Relaxed point defects in CaAu2Si (Pnma)

Each is one defect in a periodic cell, named by the atoms that it adds and removes. Nearby atoms may have rearranged, and its site needn't be the most stable one. Unless it was free, the lattice is the bulk crystal's, which may come from another functional.

One Ca vacancy (Au32Ca15Si16), relaxed in r2SCAN:
63
Lattice="0 0 -11.3161 -7.9159 6.9687 -5.658 15.8318 0 22.6322" pbc="T T T"
Au -2.545 3.144 -11.863
Au -5.39 6.647 -10.802
Si -2.991 5.22 -10.555
Au -1.463 3.811 -9.024
Au 1.401 0.338 -8.043
Si -0.907 1.742 -7.826
Ca -4.202 5.225 -7.717
Ca -0.243 5.234 -6.431
Au -2.42 3.141 -6.197
Au -5.532 6.669 -5.146
Ca 0.256 1.742 -4.919
Si -2.971 5.186 -4.885
Ca 4.211 1.742 -3.59
Si 0.962 5.246 -3.599
Au -1.422 3.796 -3.347
Au -1.489 6.632 -3.342
Au 1.477 0.332 -2.358
Au 1.477 3.153 -2.358
Ca -4.217 5.255 -2.077
Si -0.931 1.742 -1.985
Si 2.844 1.742 -0.734
Ca -0.252 5.102 -0.724
Au 5.417 0.325 -0.512
Au 5.417 3.159 -0.512
Au 2.384 3.784 0.512
Au 2.545 6.62 0.533
Si 4.945 5.267 0.773
Ca 4.184 1.742 2.037
Si 0.973 5.269 2.06
Au 6.427 3.821 2.316
Au -1.447 6.64 2.289
Au 1.401 3.146 3.273
Au 9.371 0.325 3.393
Si 6.941 1.742 3.594
Ca 3.699 5.198 3.581
Si 2.961 1.742 4.838
Ca 7.664 5.351 4.934
Au 5.464 0.321 5.133
Au 5.464 3.164 5.133
Au 2.526 3.806 6.172
Au 2.468 6.637 6.191
Ca 8.206 1.742 6.409
Si 4.924 5.233 6.419
Ca 12.169 1.742 7.724
Si 8.888 5.184 7.718
Au 6.469 3.813 7.947
Au 6.453 6.642 7.95
Au 9.413 0.335 9.02
Au 9.413 3.149 9.02
Si 6.936 1.742 9.26
Ca 3.713 5.228 9.257
Ca 7.673 5.219 10.543
Si 10.901 1.742 10.565
Au 13.287 0.341 10.769
Au 10.384 3.816 11.849
Ca 8.166 1.742 12.091
Ca 12.14 1.742 13.389
Si 8.878 5.207 13.375
Au 6.494 6.657 13.627
Au 9.371 3.159 14.709
Si 10.939 1.742 16.206
Au 13.411 0.343 16.435
Au 10.461 3.833 17.507

One Au vacancy (Au31Ca16Si16), relaxed in r2SCAN:
63
Lattice="0 0 -11.3161 -7.9159 6.9687 -5.658 15.8318 0 22.6322" pbc="T T T"
Au -2.572 3.243 -11.844
Au -5.489 6.639 -10.772
Si -3.014 5.344 -10.554
Au -1.514 3.89 -9.049
Si -0.955 1.891 -7.687
Ca -4.2 5.247 -7.718
Ca -0.267 5.228 -6.402
Au -2.515 3.26 -6.135
Au -5.42 6.541 -4.976
Si -3.001 5.383 -4.851
Ca 0.266 1.837 -4.849
Ca 4.201 1.726 -3.554
Si 0.96 5.095 -3.588
Au -1.53 3.911 -3.347
Au -1.454 6.745 -3.312
Au 1.47 0.267 -2.278
Au 1.5 3.093 -2.215
Ca -4.334 5.399 -2.071
Si -0.961 1.871 -2.015
Si 2.986 1.601 -0.703
Ca -0.268 5.199 -0.737
Au 5.426 0.437 -0.552
Au 5.498 3.277 -0.495
Au 2.493 3.737 0.539
Au 2.441 6.562 0.6
Ca 0.278 1.704 0.843
Si 4.953 5.355 0.776
Ca 4.234 1.786 2.087
Si 0.954 5.08 2.101
Au 6.454 3.917 2.276
Au -1.459 6.708 2.336
Au 9.343 0.258 3.312
Au 1.427 2.961 3.468
Si 6.954 1.887 3.618
Ca 3.691 5.227 3.593
Si 2.966 1.672 4.881
Ca 7.637 5.21 4.886
Au 5.454 0.4 5.113
Au 5.382 3.219 5.182
Au 2.575 3.788 6.211
Au 2.447 6.605 6.21
Ca 8.166 1.763 6.421
Si 4.915 5.348 6.451
Si 8.862 5.047 7.621
Ca 12.114 1.759 7.736
Au 6.417 3.872 7.934
Au 6.504 6.708 8.006
Au 9.375 0.266 9
Au 9.419 3.114 9.072
Si 6.961 1.841 9.252
Ca 3.694 5.263 9.284
Ca 7.737 5.358 10.488
Si 10.915 1.672 10.565
Au 13.363 0.406 10.783
Au 10.424 3.803 11.825
Ca 8.163 1.797 12.066
Ca 12.146 1.729 13.389
Si 8.884 5.171 13.38
Au 6.463 6.746 13.665
Au 9.407 3.093 14.655
Si 10.917 1.557 16.173
Au 13.382 0.432 16.427
Au 10.398 3.688 17.383

One Si vacancy (Au32Ca16Si15), relaxed in r2SCAN:
63
Lattice="0 0 -11.3161 -7.9159 6.9687 -5.658 15.8318 0 22.6322" pbc="T T T"
Au -2.448 3.146 -11.879
Au -5.301 6.538 -10.875
Si -2.996 5.185 -10.546
Au -1.408 3.852 -9.03
Au 1.431 0.342 -7.815
Si -0.888 1.742 -7.75
Ca -4.207 5.18 -7.726
Ca -0.26 5.279 -6.4
Au -2.413 3.147 -6.232
Au -5.41 6.647 -5.1
Ca 0.484 1.742 -5.006
Si -2.998 5.155 -4.887
Ca 4.145 1.742 -3.728
Si 0.984 5.197 -3.626
Au -1.348 3.821 -3.415
Au -1.616 6.655 -3.32
Au 1.573 0.342 -2.352
Au 1.573 3.143 -2.352
Si -0.904 1.742 -2.116
Ca -4.229 5.151 -2.07
Ca -0.235 5.202 -0.773
Si 3.035 1.742 -0.71
Au 5.339 0.333 -0.442
Au 5.339 3.151 -0.442
Au 2.473 6.643 0.532
Au 2.506 3.806 0.558
Ca 0.288 1.742 0.769
Si 4.918 5.298 0.771
Si 0.977 5.157 2.075
Au 6.299 3.798 2.338
Au -1.535 6.673 2.321
Ca 3.972 1.742 2.454
Au 9.333 0.317 3.372
Au 1.431 3.142 3.501
Si 6.857 1.742 3.631
Ca 3.686 5.302 3.588
Ca 7.681 5.251 4.885
Au 5.412 0.308 5.152
Au 5.412 3.176 5.152
Au 2.615 3.915 6.099
Au 2.403 6.732 6.176
Ca 8.144 1.742 6.411
Si 4.92 5.268 6.428
Ca 12.2 1.742 7.664
Si 8.892 5.296 7.733
Au 6.508 6.602 7.944
Au 6.381 3.78 7.979
Au 9.335 0.332 8.961
Au 9.335 3.152 8.961
Ca 3.709 5.273 9.248
Si 6.865 1.742 9.289
Si 10.909 1.742 10.468
Ca 7.656 5.174 10.574
Au 13.383 0.338 10.753
Au 10.319 3.721 11.834
Ca 8.084 1.742 12.112
Si 8.9 5.256 13.348
Ca 12.177 1.742 13.357
Au 6.568 6.632 13.559
Au 9.333 3.167 14.688
Si 10.913 1.742 16.174
Au 13.419 0.337 16.4
Au 10.389 3.81 17.506
